Relaxed surfaces of TaSe2 (P63/mmc)

Miller indices refer to the conventional cell with roughly a = 3.5 Å, c = 13.4 Å. A slab's termination, or an adsorbate's site, needn't be the most stable one. Unless it was free, the lattice is the bulk crystal's, which may come from another functional.

A (0001) slab (4 Se and 2 Ta atoms), relaxed in r2SCAN:
6
Lattice="3.4443 0 0 -1.7221 2.9828 0 0 0 24.7142" pbc="T T F"
Se 0 1.989 7.316
Ta 1.722 0.994 8.982
Se 0 1.989 10.645
Se 1.722 0.994 14.069
Ta 0 1.989 15.733
Se 1.722 0.994 17.399

A (0001) slab with H added as an adsorbate (1 H, 16 Se and 8 Ta atoms), relaxed in r2SCAN with the first 12 atoms held:
25
Lattice="6.8885 0 0 -3.4443 5.9656 0 0 0 24.7142" pbc="T T F"
Se 0 1.989 6.066
Se 3.444 1.989 6.066
Se -1.722 4.971 6.066
Se 1.722 4.971 6.066
Ta 1.722 0.994 7.732
Ta 5.166 0.994 7.732
Ta 0 3.977 7.732
Ta 3.444 3.977 7.732
Se 0 1.989 9.395
Se 3.444 1.989 9.395
Se -1.722 4.971 9.395
Se 1.722 4.971 9.395
Se 5.166 0.972 12.754
Se 0.02 3.988 12.754
Se 3.425 3.988 12.754
Se 1.722 0.994 12.953
Ta 1.722 4.971 14.445
Ta -0.149 2.074 14.451
Ta 3.593 2.074 14.451
Ta -1.722 4.8 14.451
Se 1.722 0.994 15.923
Se 5.166 0.973 16.162
Se 0.019 3.988 16.162
Se 3.426 3.988 16.162
H 1.722 0.994 17.405

A (0001) slab with H added as an adsorbate (1 H, 16 Se and 8 Ta atoms), relaxed in r2SCAN with the first 12 atoms held:
25
Lattice="6.8885 0 0 -3.4443 5.9656 0 0 0 24.7142" pbc="T T F"
Se 0 1.989 6.066
Se 3.444 1.989 6.066
Se -1.722 4.971 6.066
Se 1.722 4.971 6.066
Ta 1.722 0.994 7.732
Ta 5.166 0.994 7.732
Ta 0 3.977 7.732
Ta 3.444 3.977 7.732
Se 0 1.989 9.395
Se 3.444 1.989 9.395
Se -1.722 4.971 9.395
Se 1.722 4.971 9.395
Se 1.728 1.026 12.78
Se 5.148 1.027 12.78
Se 3.438 3.989 12.754
Se -0.007 4.011 12.851
Ta 3.437 2.028 14.442
Ta -1.828 5.016 14.444
Ta 1.814 5.016 14.444
Ta -0.006 1.977 14.461
Se 1.759 1.002 16.132
Se 5.117 1.002 16.131
Se -0.007 4.147 16.137
Se 3.438 3.988 16.152
H -0.005 2.451 16.285

A (0001) slab with H added as an adsorbate (1 H, 16 Se and 8 Ta atoms), relaxed in r2SCAN with the first 12 atoms held:
25
Lattice="6.8885 0 0 -3.4443 5.9656 0 0 0 24.7142" pbc="T T F"
Se 0 1.989 6.066
Se 3.444 1.989 6.066
Se -1.722 4.971 6.066
Se 1.722 4.971 6.066
Ta 1.722 0.994 7.732
Ta 5.166 0.994 7.732
Ta 0 3.977 7.732
Ta 3.444 3.977 7.732
Se 0 1.989 9.395
Se 3.444 1.989 9.395
Se -1.722 4.971 9.395
Se 1.722 4.971 9.395
Se 1.752 1.012 12.8
Se 5.136 1.012 12.8
Se 3.444 3.942 12.8
Se 0 3.977 12.871
H 0 0 14.496
Ta 0 1.926 14.497
Ta 3.444 1.989 14.496
Ta -1.777 5.003 14.497
Ta 1.777 5.003 14.497
Se 0 3.977 16.125
Se 1.752 1.012 16.195
Se 5.136 1.012 16.195
Se 3.444 3.943 16.195

A (0001) slab with N added as an adsorbate (1 N, 16 Se and 8 Ta atoms), relaxed in r2SCAN with the first 12 atoms held:
25
Lattice="6.8885 0 0 -3.4443 5.9656 0 0 0 24.7142" pbc="T T F"
Se 0 1.989 6.066
Se 3.444 1.989 6.066
Se -1.722 4.971 6.066
Se 1.722 4.971 6.066
Ta 1.722 0.994 7.732
Ta 5.166 0.994 7.732
Ta 0 3.977 7.732
Ta 3.444 3.977 7.732
Se 0 1.989 9.395
Se 3.444 1.989 9.395
Se -1.722 4.971 9.395
Se 1.722 4.971 9.395
Se 3.444 3.943 12.81
Se 1.744 0.948 12.855
Se 5.144 0.948 12.855
Se 0 3.97 12.855
Ta 0 1.956 14.46
Ta 3.444 2.027 14.518
Ta -1.785 4.902 14.517
Ta 1.785 4.902 14.517
Se 1.804 0.913 16.247
Se 5.085 0.913 16.247
Se 3.444 3.943 16.237
Se 0 4.04 16.246
N 0 1.955 16.518

A (0001) slab with N added as an adsorbate (1 N, 16 Se and 8 Ta atoms), relaxed in r2SCAN with the first 12 atoms held:
25
Lattice="6.8885 0 0 -3.4443 5.9656 0 0 0 24.7142" pbc="T T F"
Se 0 1.989 6.066
Se 3.444 1.989 6.066
Se -1.722 4.971 6.066
Se 1.722 4.971 6.066
Ta 1.722 0.994 7.732
Ta 5.166 0.994 7.732
Ta 0 3.977 7.732
Ta 3.444 3.977 7.732
Se 0 1.989 9.395
Se 3.444 1.989 9.395
Se -1.722 4.971 9.395
Se 1.722 4.971 9.395
Se 1.783 1.029 12.76
Se 5.106 1.029 12.76
Se 3.444 3.907 12.76
Se 0 3.977 12.768
N 0 0 14.477
Ta 0 2.022 14.476
Ta 3.444 1.989 14.464
Ta -1.694 4.955 14.476
Ta 1.694 4.955 14.476
Se 1.79 1.033 16.182
Se 5.098 1.033 16.182
Se 3.444 3.899 16.182
Se 0 3.977 16.188

A (0001) slab with S added as an adsorbate (1 S, 16 Se and 8 Ta atoms), relaxed in r2SCAN with the first 12 atoms held:
25
Lattice="6.8885 0 0 -3.4443 5.9656 0 0 0 24.7142" pbc="T T F"
Se 0 1.989 6.066
Se 3.444 1.989 6.066
Se -1.722 4.971 6.066
Se 1.722 4.971 6.066
Ta 1.722 0.994 7.732
Ta 5.166 0.994 7.732
Ta 0 3.977 7.732
Ta 3.444 3.977 7.732
Se 0 1.989 9.395
Se 3.444 1.989 9.395
Se -1.722 4.971 9.395
Se 1.722 4.971 9.395
Se 1.697 1.084 12.795
Se 5.192 1.084 12.795
Se 0 4.023 12.795
Se 3.444 4.053 12.997
Ta 3.444 1.908 14.488
Ta 0 2.064 14.509
Ta -1.586 5.126 14.488
Ta 1.586 5.126 14.488
Se 3.444 4.054 16.003
Se 1.709 1.078 16.203
Se 5.179 1.078 16.203
Se 0 4.038 16.203
S 3.444 4.056 18.101

A (0001) slab (4 Se and 2 Ta atoms), relaxed in RPBE:
6
Lattice="3.4443 0 0 -1.7221 2.9828 0 0 0 24.76" pbc="T T F"
Se 1.722 0.994 6.401
Ta 0 1.989 8.099
Se 1.722 0.994 9.796
Se 0 1.989 14.964
Ta 1.722 0.994 16.661
Se 0 1.989 18.359

A (0001) slab with H added as an adsorbate (1 H, 12 Se and 6 Ta atoms), relaxed in RPBE with the first 9 atoms held:
19
Lattice="0 5.9656 0 -5.1664 2.9828 0 0 0 24.76" pbc="T T F"
Se -1.722 0.994 5.151
Se -3.444 3.977 5.151
Se 0 3.977 5.151
Ta -3.444 1.989 6.849
Ta 0 1.989 6.849
Ta -1.722 4.971 6.849
Se -1.722 0.994 8.546
Se -3.444 3.977 8.546
Se 0 3.977 8.546
Se -3.039 2.286 13.737
Se -4.741 5.235 13.737
Se -1.309 5.251 13.743
Ta -1.337 1.289 15.423
Ta -4.755 7.208 15.422
Ta -3.006 4.27 15.46
Se -3.033 2.218 17.147
Se -4.797 5.274 17.147
Se -1.183 5.324 17.188
H -2.709 4.441 17.301

A (0001) slab with H added as an adsorbate (1 H, 12 Se and 6 Ta atoms), relaxed in RPBE with the first 9 atoms held:
19
Lattice="0 5.9656 0 -5.1664 2.9828 0 0 0 24.76" pbc="T T F"
Se -1.722 0.994 5.151
Se -3.444 3.977 5.151
Se 0 3.977 5.151
Ta -3.444 1.989 6.849
Ta 0 1.989 6.849
Ta -1.722 4.971 6.849
Se -1.722 0.994 8.546
Se -3.444 3.977 8.546
Se 0 3.977 8.546
Se -5.064 4.912 13.747
Se -1.62 4.912 13.747
Se -3.342 1.929 13.896
Ta -1.535 0.887 15.469
Ta -3.342 4.015 15.47
Ta -5.148 6.853 15.47
Se -3.342 1.929 17.028
Se -5.064 4.912 17.208
Se -1.62 4.912 17.208
H -3.341 1.929 18.52

A (0001) slab with H added as an adsorbate (1 H, 12 Se and 6 Ta atoms), relaxed in RPBE with the first 9 atoms held:
19
Lattice="0 5.9656 0 -5.1664 2.9828 0 0 0 24.76" pbc="T T F"
Se -1.722 0.994 5.151
Se -3.444 3.977 5.151
Se 0 3.977 5.151
Ta -3.444 1.989 6.849
Ta 0 1.989 6.849
Ta -1.722 4.971 6.849
Se -1.722 0.994 8.546
Se -3.444 3.977 8.546
Se 0 3.977 8.546
Se -3.404 1.965 13.757
Se 0 2.035 13.757
Se -1.762 4.948 13.757
H 0 0 15.472
Ta -1.67 0.964 15.473
Ta -3.496 3.947 15.473
Ta 0 4.037 15.473
Se -3.406 1.966 17.19
Se 0 2.033 17.19
Se -1.76 4.949 17.19

A (0001) slab (12 Se and 6 Ta atoms), relaxed in RPBE with the first 9 atoms held:
18
Lattice="0 5.9656 0 -5.1664 2.9828 0 0 0 24.76" pbc="T T F"
Se -1.722 0.994 5.151
Se -3.444 3.977 5.151
Se 0 3.977 5.151
Ta -3.444 1.989 6.849
Ta 0 1.989 6.849
Ta -1.722 4.971 6.849
Se -1.722 0.994 8.546
Se -3.444 3.977 8.546
Se 0 3.977 8.546
Se -3.004 1.982 13.732
Se -4.723 4.96 13.732
Se -1.276 4.965 13.732
Ta -1.289 0.992 15.428
Ta -2.99 3.974 15.428
Ta -4.724 6.94 15.428
Se -3.004 1.982 17.125
Se -4.723 4.96 17.124
Se -1.276 4.965 17.124

A (0001) slab with OH added as an adsorbate (1 H, 1 O, 12 Se and 6 Ta atoms), relaxed in RPBE with the first 9 atoms held:
20
Lattice="0 5.9656 0 -5.1664 2.9828 0 0 0 24.76" pbc="T T F"
Se -1.722 0.994 5.151
Se -3.444 3.977 5.151
Se 0 3.977 5.151
Ta -3.444 1.989 6.849
Ta 0 1.989 6.849
Ta -1.722 4.971 6.849
Se -1.722 0.994 8.546
Se -3.444 3.977 8.546
Se 0 3.977 8.546
Se -3.442 2.14 13.719
Se -1.724 5.123 13.719
Se 0 2.145 13.889
Ta -1.818 1.087 15.452
Ta -3.348 4.07 15.452
Ta 0 4.254 15.453
Se 0 2.154 16.943
Se -3.44 2.144 17.199
Se -1.726 5.127 17.199
O 0 2.127 18.799
H 0 3.071 19.057

A (0001) slab with OH added as an adsorbate (1 H, 1 O, 12 Se and 6 Ta atoms), relaxed in RPBE with the first 9 atoms held:
20
Lattice="0 5.9656 0 -5.1664 2.9828 0 0 0 24.76" pbc="T T F"
Se -1.722 0.994 5.151
Se -3.444 3.977 5.151
Se 0 3.977 5.151
Ta -3.444 1.989 6.849
Ta 0 1.989 6.849
Ta -1.722 4.971 6.849
Se -1.722 0.994 8.546
Se -3.444 3.977 8.546
Se 0 3.977 8.546
Se -3.386 1.955 13.6
Se 0 2.056 13.6
Se -1.78 4.938 13.6
Ta -1.85 1.068 15.389
Ta 0 3.83 15.389
Ta -3.317 4.051 15.389
O 0 0 15.53
H 0 0 16.527
Se -3.315 1.914 17.241
Se 0 2.137 17.241
Se -1.851 4.897 17.241
